Relaxed structures from a DFT study of Be on In's site at the In core of the 90° Shockley partial in InP (F-43m)

They can include metastable forms and reference structures, such as a clean host or a free molecule. Learned potentials proposed many of the starting structures, and made any amorphous part.

The defect in the dipole's cell (BeIn287P288, charge +1), relaxed in r2SCAN:
576
Lattice="20.4103 -20.5032 0.021 22.9027 20.5032 -0.0398 0 0 16.707" pbc="T T T"
P 11.416 -10.664 0.02
P 21.137 -7.262 0.007
P 28.304 -7.272 0.002
In 23.547 -6.401 0.004
In 30.702 -6.433 0.025
P 30.783 -3.866 0.011
P 37.697 -3.925 -0.003
P 23.694 -3.839 0.001
In 18.93 -2.984 0.002
In 26.101 -2.961 -0.007
P 36.879 2.94 -0.011
P 22.067 2.99 -0.007
P 15.003 3.11 0.002
In 10.283 3.938 -0.004
In 17.383 3.908 0.008
In 24.486 3.868 -0.011
P 17.441 6.45 0.01
P 24.598 6.424 -0.005
P 31.882 6.363 0.036
In 12.661 7.268 -0.007
In 19.835 7.289 -0.001
In 27.019 7.271 -0.002
In 34.305 7.254 -0.009
P 12.65 9.804 -0.007
P 19.845 9.84 0.004
P 27.054 9.833 -0.009
In 15.046 10.635 0.038
In 22.241 10.702 -0.011
In 29.472 10.69 0.001
P 22.192 13.261 -0.019
P 29.439 13.256 -0.022
In 17.395 14.031 -0.004
In 24.597 14.116 -0.028
In 31.865 3.783 0.111
P 15.008 13.182 0.09
In 14.535 0.6 0.218
In 33.186 -3.086 0.288
P 33.934 -0.613 0.9
In 12.06 0.602 1.548
P 36.008 -0.625 1.738
P 12.76 -3.73 1.95
In 12.672 -6.311 2.037
P 30.047 -0.497 2.007
In 25.381 0.446 1.994
In 40.877 0.451 2.016
P 11.433 3.047 2.048
In 6.737 3.914 2.045
In 9.059 7.299 2.047
In 23.237 17.52 2.038
P 22.885 20.07 2.001
P 17.632 -17.505 2.079
In 20.044 -16.648 2.08
P 19.917 -14.094 2.085
P 27.081 -14.048 2.068
In 15.03 -13.263 2.095
In 22.322 -13.241 2.083
P 15.035 -10.683 2.093
P 22.288 -10.684 2.086
P 29.449 -10.668 2.084
In 31.86 -9.89 2.096
In 10.21 -9.755 2.109
In 17.463 -9.822 2.095
In 24.689 -9.829 2.083
P 31.846 -7.355 2.097
P 17.516 -7.254 2.102
P 24.723 -7.272 2.087
P 10.224 -7.163 2.091
In 19.944 -6.403 2.096
In 27.121 -6.424 2.086
P 27.227 -3.865 2.078
P 5.23 -3.81 2.095
P 20.096 -3.841 2.103
In 36.517 -3.138 2.1
In 22.524 -2.969 2.086
In 29.622 -3.039 2.095
In 7.65 -2.906 2.115
In 15.285 -2.93 2.067
P 15.898 -0.438 2.127
P 22.936 -0.427 2.061
In 4.791 0.437 2.103
In 18.275 0.431 2.113
P 4.386 2.98 2.062
P 18.508 2.986 2.093
P 25.705 2.994 2.065
In 35.545 3.724 2.076
In 28.161 3.827 2.073
In 20.902 3.859 2.089
In 13.796 3.957 2.067
P 35.507 6.322 2.066
P 21.005 6.415 2.089
P 28.241 6.395 2.08
P 13.846 6.486 2.095
In 30.674 7.243 2.128
In 16.253 7.274 2.102
In 23.406 7.285 2.086
P 16.25 9.817 2.12
P 23.438 9.845 2.081
P 30.703 9.827 2.09
In 18.641 10.67 2.095
In 25.848 10.703 2.079
P 18.591 13.222 2.093
P 25.815 13.266 2.066
In 20.978 14.094 2.072
In 28.23 14.132 2.071
P 20.849 16.651 2.051
In 34.227 -6.534 2.225
P 7.251 -0.36 2.17
P 33.033 2.887 2.249
P 34.168 -3.996 2.411
In 32.351 0.418 2.649
P 12.336 -0.433 3.898
P 39.584 -0.431 4.036
In 28.825 0.429 4.04
In 37.098 0.431 3.984
In 11.63 -2.896 4.099
P 3.547 -0.447 4.141
P 26.438 -0.44 4.134
In 1.141 0.437 4.131
P 14.928 2.976 4.134
P 36.855 2.974 4.143
P 7.871 3.109 4.14
In 39.295 3.842 4.122
In 10.256 3.954 4.135
P 10.256 6.491 4.13
P 24.441 16.652 4.133
In 19.645 17.531 4.127
P 21.226 -17.518 4.172
In 23.621 -16.655 4.176
P 16.278 -14.101 4.176
P 23.505 -14.103 4.175
In 18.7 -13.245 4.173
In 25.895 -13.242 4.175
P 11.416 -10.67 4.191
P 18.679 -10.685 4.177
P 25.854 -10.694 4.178
In 28.248 -9.863 4.176
In 13.832 -9.768 4.173
In 21.094 -9.831 4.176
P 21.14 -7.271 4.179
P 28.249 -7.324 4.179
P 13.859 -7.183 4.16
In 30.661 -6.588 4.191
In 16.31 -6.366 4.186
In 23.549 -6.41 4.177
In 9.025 -6.232 4.187
P 30.642 -4.066 4.168
P 23.686 -3.851 4.173
P 37.709 -3.898 4.201
P 16.429 -3.8 4.199
P 9.056 -3.62 4.187
In 3.941 -2.99 4.173
In 18.899 -2.965 4.186
In 26.092 -2.989 4.166
P 19.352 -0.432 4.243
In 14.729 0.406 4.217
In 21.786 0.438 4.182
P 29.354 2.949 4.184
P 22.085 2.989 4.171
In 17.317 3.838 4.173
In 24.504 3.859 4.158
P 17.411 6.395 4.187
P 24.615 6.422 4.166
P 31.877 6.356 4.24
In 34.307 7.243 4.16
In 12.654 7.298 4.18
In 19.807 7.255 4.177
In 27.034 7.283 4.165
P 12.643 9.835 4.181
P 19.83 9.81 4.179
P 27.079 9.853 4.162
In 15.053 10.621 4.216
In 22.225 10.681 4.17
In 29.5 10.735 4.171
P 22.176 13.239 4.161
P 29.508 13.317 4.153
In 17.398 14.049 4.188
In 24.578 14.096 4.152
In 8.351 0.59 4.345
In 31.848 3.775 4.331
P 15.03 13.16 4.266
In 32.927 -3.121 4.49
P 32.251 -0.632 5.128
In 10.821 0.591 5.654
P 30.173 -0.63 5.951
P 36.13 -0.497 6.129
In 40.823 0.436 6.136
In 29.584 -3.126 6.243
P 4.374 2.984 6.248
P 11.43 3.035 6.182
In 13.819 3.862 6.231
In 28.126 3.857 6.246
P 13.836 6.416 6.246
P 35.557 6.409 6.248
In 9.059 7.29 6.226
P 25.802 13.245 6.239
In 20.973 14.096 6.246
In 28.215 14.107 6.233
P 20.836 16.655 6.22
In 23.224 17.524 6.219
P 22.855 20.075 6.174
P 17.601 -17.515 6.256
In 20.019 -16.658 6.26
P 19.903 -14.101 6.267
P 27.081 -14.064 6.274
In 15.072 -13.219 6.265
In 22.311 -13.248 6.267
P 15.051 -10.65 6.259
P 22.278 -10.691 6.27
P 29.449 -10.671 6.266
In 31.854 -9.87 6.293
In 10.212 -9.758 6.279
In 17.479 -9.812 6.263
In 24.68 -9.838 6.272
P 17.528 -7.251 6.261
P 24.709 -7.283 6.271
P 31.846 -7.332 6.303
P 10.223 -7.167 6.277
In 27.11 -6.453 6.275
In 19.953 -6.403 6.266
In 12.664 -6.3 6.269
P 27.191 -3.899 6.267
P 5.202 -3.843 6.252
P 20.102 -3.846 6.264
P 12.733 -3.713 6.282
In 22.528 -2.977 6.263
In 36.51 -3.045 6.273
In 7.608 -2.912 6.259
In 15.241 -2.918 6.309
P 6.993 -0.421 6.303
P 22.938 -0.436 6.274
In 4.623 0.428 6.268
In 18.122 0.435 6.322
In 25.349 0.46 6.252
P 18.484 2.979 6.265
P 25.685 3.004 6.258
In 20.891 3.844 6.256
In 35.64 3.847 6.273
In 6.741 3.893 6.252
P 20.999 6.403 6.263
P 28.231 6.417 6.262
In 16.231 7.251 6.276
In 23.403 7.27 6.254
In 30.662 7.269 6.305
P 16.242 9.798 6.301
P 23.433 9.829 6.256
P 30.699 9.844 6.267
In 18.636 10.651 6.268
In 25.844 10.685 6.25
P 18.594 13.202 6.266
In 34.238 -6.525 6.369
P 15.66 -0.382 6.437
P 33.22 2.943 6.429
P 34.193 -3.981 6.485
In 33.848 0.467 6.818
P 10.529 -0.44 8.028
In 29.125 0.437 8.194
In 37.365 0.406 8.165
P 13.887 -7.217 8.338
In 3.96 -2.982 8.347
In 26.101 -2.961 8.348
In 11.255 -2.901 8.267
P 39.753 -0.451 8.272
P 26.637 -0.432 8.265
In 1.103 0.43 8.34
In 21.748 0.44 8.345
P 36.878 2.938 8.342
P 7.926 2.997 8.318
P 29.389 2.979 8.312
P 14.995 3.1 8.344
In 10.275 3.919 8.254
In 24.484 3.866 8.345
In 39.292 3.855 8.319
P 24.596 6.421 8.35
P 10.251 6.456 8.305
In 12.654 7.258 8.326
In 34.306 7.254 8.341
P 12.648 9.797 8.343
P 27.052 9.829 8.345
In 22.235 10.694 8.344
P 22.182 13.252 8.336
P 29.438 13.251 8.332
In 17.393 14.029 8.35
In 24.586 14.105 8.328
P 24.453 16.661 8.308
In 19.641 17.496 8.317
P 21.219 -17.519 8.35
In 23.615 -16.655 8.356
P 16.279 -14.089 8.358
P 23.51 -14.099 8.356
In 18.7 -13.236 8.357
In 25.902 -13.229 8.364
P 11.416 -10.664 8.368
P 18.674 -10.675 8.357
P 25.878 -10.675 8.361
In 13.84 -9.792 8.354
In 21.089 -9.823 8.357
In 28.278 -9.833 8.36
P 21.137 -7.262 8.36
P 28.305 -7.276 8.363
In 16.332 -6.396 8.355
In 23.547 -6.4 8.358
In 30.702 -6.435 8.381
In 8.941 -6.35 8.369
P 30.783 -3.868 8.365
P 37.695 -3.927 8.351
P 8.833 -3.788 8.376
P 16.478 -3.84 8.356
P 23.694 -3.839 8.355
In 18.926 -2.986 8.36
P 3.527 -0.445 8.385
P 19.334 -0.448 8.375
In 8.15 0.432 8.406
P 22.064 2.988 8.352
In 17.374 3.901 8.354
P 17.436 6.443 8.365
P 31.882 6.363 8.389
In 19.83 7.283 8.353
In 27.018 7.268 8.353
P 19.839 9.833 8.36
In 15.042 10.632 8.388
In 29.471 10.687 8.357
P 15.007 13.179 8.443
In 31.866 3.783 8.464
In 33.186 -3.087 8.642
In 14.548 0.589 8.564
P 33.936 -0.614 9.252
In 12.021 0.644 9.758
P 36.009 -0.628 10.092
P 12.736 -3.687 10.304
In 25.382 0.447 10.349
P 11.436 3.066 10.334
P 17.625 -17.506 10.437
In 20.035 -16.646 10.44
P 19.911 -14.093 10.442
P 27.091 -14.109 10.441
In 15.028 -13.264 10.447
In 22.316 -13.24 10.442
P 15.035 -10.683 10.445
P 22.285 -10.684 10.442
P 29.45 -10.705 10.444
In 31.855 -9.906 10.447
In 17.463 -9.824 10.448
In 24.685 -9.825 10.443
P 24.721 -7.27 10.443
P 10.232 -7.175 10.443
In 19.944 -6.405 10.45
In 27.121 -6.425 10.443
In 12.666 -6.28 10.393
P 27.227 -3.866 10.433
P 5.225 -3.803 10.449
In 22.523 -2.969 10.439
In 29.623 -3.04 10.449
In 15.271 -2.943 10.424
P 30.049 -0.498 10.36
P 22.938 -0.428 10.421
In 4.762 0.424 10.446
In 40.854 0.449 10.387
P 4.394 2.973 10.414
P 18.492 2.982 10.447
P 25.705 2.994 10.42
In 35.544 3.723 10.43
In 6.778 3.841 10.424
In 28.161 3.827 10.427
In 20.892 3.854 10.444
In 13.797 3.968 10.402
P 35.506 6.321 10.418
P 21 6.41 10.443
P 28.241 6.395 10.435
P 13.838 6.491 10.438
In 9.064 7.254 10.405
In 23.402 7.282 10.439
P 23.436 9.842 10.435
P 30.705 9.825 10.446
In 18.636 10.666 10.45
In 25.847 10.702 10.432
P 18.586 13.218 10.448
P 25.815 13.265 10.419
In 20.973 14.089 10.428
In 28.23 14.137 10.42
P 20.84 16.645 10.407
In 23.227 17.515 10.396
P 22.852 20.062 10.393
In 10.215 -9.763 10.461
P 31.843 -7.368 10.451
P 17.517 -7.256 10.456
P 20.097 -3.844 10.457
In 36.515 -3.142 10.454
In 7.633 -2.864 10.507
P 15.845 -0.444 10.516
In 18.237 0.429 10.491
In 30.675 7.242 10.482
In 16.247 7.273 10.453
P 16.244 9.814 10.473
In 34.223 -6.541 10.578
P 33.033 2.886 10.602
P 7.243 -0.309 10.674
P 34.166 -4.002 10.764
In 32.353 0.417 11.002
P 12.092 -0.352 12.26
In 37.088 0.429 12.342
P 39.569 -0.437 12.404
In 28.828 0.429 12.393
In 10.23 3.802 12.433
P 21.232 -17.516 12.526
In 23.631 -16.66 12.524
P 16.275 -14.102 12.529
P 23.505 -14.107 12.529
In 25.898 -13.253 12.521
In 18.695 -13.246 12.529
P 11.419 -10.676 12.543
P 18.676 -10.686 12.531
P 25.854 -10.704 12.529
In 28.251 -9.877 12.527
In 13.832 -9.767 12.523
In 21.09 -9.831 12.53
P 21.14 -7.272 12.532
P 28.249 -7.336 12.532
P 13.86 -7.179 12.504
In 30.66 -6.595 12.544
In 16.313 -6.369 12.541
In 23.546 -6.406 12.529
In 9.026 -6.262 12.534
P 30.641 -4.071 12.522
P 23.687 -3.849 12.525
P 9.062 -3.662 12.522
In 3.939 -2.984 12.525
In 18.9 -2.969 12.54
In 26.092 -2.987 12.519
In 11.596 -2.881 12.46
P 3.556 -0.443 12.514
P 26.443 -0.44 12.487
In 1.148 0.439 12.5
In 21.779 0.438 12.537
Be 7.658 0.707 12.512
P 7.876 2.831 12.496
P 29.355 2.949 12.537
P 14.898 2.983 12.485
P 22.08 2.988 12.525
P 36.85 2.973 12.499
In 17.304 3.832 12.527
In 39.29 3.841 12.478
In 24.5 3.859 12.511
P 10.23 6.368 12.487
P 17.402 6.391 12.54
P 24.613 6.422 12.52
In 34.308 7.238 12.513
In 12.617 7.251 12.524
In 19.801 7.251 12.53
In 27.032 7.283 12.519
P 12.624 9.796 12.533
P 19.828 9.807 12.532
P 27.077 9.853 12.516
In 22.224 10.68 12.524
In 29.498 10.733 12.524
P 22.178 13.238 12.515
P 29.504 13.316 12.503
In 17.388 14.039 12.542
In 24.58 14.097 12.505
P 24.442 16.652 12.488
In 19.638 17.526 12.483
P 37.703 -3.907 12.556
P 16.43 -3.803 12.552
P 19.342 -0.434 12.602
In 14.604 0.42 12.552
P 31.878 6.354 12.594
In 15.034 10.6 12.568
P 15.02 13.142 12.62
In 31.849 3.774 12.685
In 32.927 -3.125 12.843
P 32.252 -0.635 13.481
P 30.173 -0.632 14.303
P 7.258 -0.296 14.374
In 11.344 0.629 14.433
In 7.646 -2.856 14.543
P 36.124 -0.5 14.487
In 40.825 0.437 14.493
P 22.859 20.075 14.534
P 17.604 -17.514 14.609
In 20.023 -16.658 14.612
P 19.901 -14.102 14.62
P 27.092 -14.097 14.604
In 15.071 -13.22 14.618
In 22.309 -13.25 14.617
P 15.051 -10.652 14.608
P 22.276 -10.692 14.621
P 29.452 -10.697 14.613
In 31.852 -9.881 14.645
In 10.216 -9.769 14.632
In 17.479 -9.815 14.618
In 24.676 -9.833 14.615
P 17.53 -7.254 14.614
P 24.707 -7.279 14.621
P 10.229 -7.18 14.626
In 27.109 -6.452 14.622
In 19.955 -6.405 14.619
In 12.669 -6.308 14.614
P 27.191 -3.898 14.619
P 5.239 -3.8 14.6
P 20.106 -3.849 14.615
P 12.739 -3.715 14.617
In 29.584 -3.126 14.594
In 22.53 -2.978 14.616
In 36.507 -3.048 14.628
P 22.945 -0.438 14.62
In 4.772 0.433 14.566
In 25.353 0.461 14.602
P 4.402 2.979 14.59
P 18.474 2.98 14.618
P 25.686 3.005 14.61
P 11.434 3.12 14.579
In 20.886 3.844 14.608
In 35.638 3.847 14.629
In 6.781 3.857 14.555
In 13.863 3.907 14.6
In 28.126 3.857 14.598
P 13.833 6.444 14.604
P 20.999 6.405 14.616
P 28.231 6.417 14.615
P 35.555 6.408 14.604
In 9.067 7.26 14.57
In 16.237 7.26 14.63
In 23.405 7.275 14.607
P 23.44 9.837 14.609
P 30.7 9.843 14.619
In 18.637 10.654 14.62
In 25.852 10.699 14.603
P 18.596 13.204 14.619
P 25.821 13.264 14.591
In 20.975 14.098 14.599
In 28.236 14.137 14.586
P 20.839 16.657 14.574
In 23.228 17.526 14.572
P 31.844 -7.341 14.655
In 34.236 -6.531 14.722
In 15.247 -2.913 14.659
In 18.087 0.437 14.664
In 30.662 7.268 14.658
P 16.241 9.804 14.654
P 34.191 -3.986 14.839
P 15.603 -0.365 14.761
P 33.218 2.942 14.783
In 33.845 0.466 15.174
P 10.536 -0.492 16.524
In 29.125 0.437 16.546
In 37.363 0.407 16.518
In 11.286 -2.98 16.631
P 39.751 -0.451 16.624
P 26.637 -0.432 16.617
In 8.156 0.489 16.648
P 21.234 -17.521 16.695
In 23.629 -16.658 16.696
P 16.279 -14.088 16.711
P 23.515 -14.101 16.7
In 18.7 -13.236 16.711
In 25.901 -13.222 16.683
P 18.674 -10.675 16.712
P 25.878 -10.669 16.697
In 13.842 -9.799 16.704
In 21.089 -9.823 16.71
In 28.278 -9.828 16.698
P 13.892 -7.227 16.682
In 8.943 -6.354 16.706
In 16.334 -6.395 16.706
P 8.839 -3.789 16.68
P 16.482 -3.838 16.703
In 3.983 -2.969 16.699
P 3.632 -0.42 16.686
P 19.342 -0.447 16.696
In 1.173 0.433 16.661
In 21.754 0.442 16.684
P 7.926 3.036 16.675
P 29.389 2.979 16.665
In 39.294 3.856 16.672
P 10.256 6.47 16.671
P 24.473 16.675 16.658
In 19.643 17.497 16.67
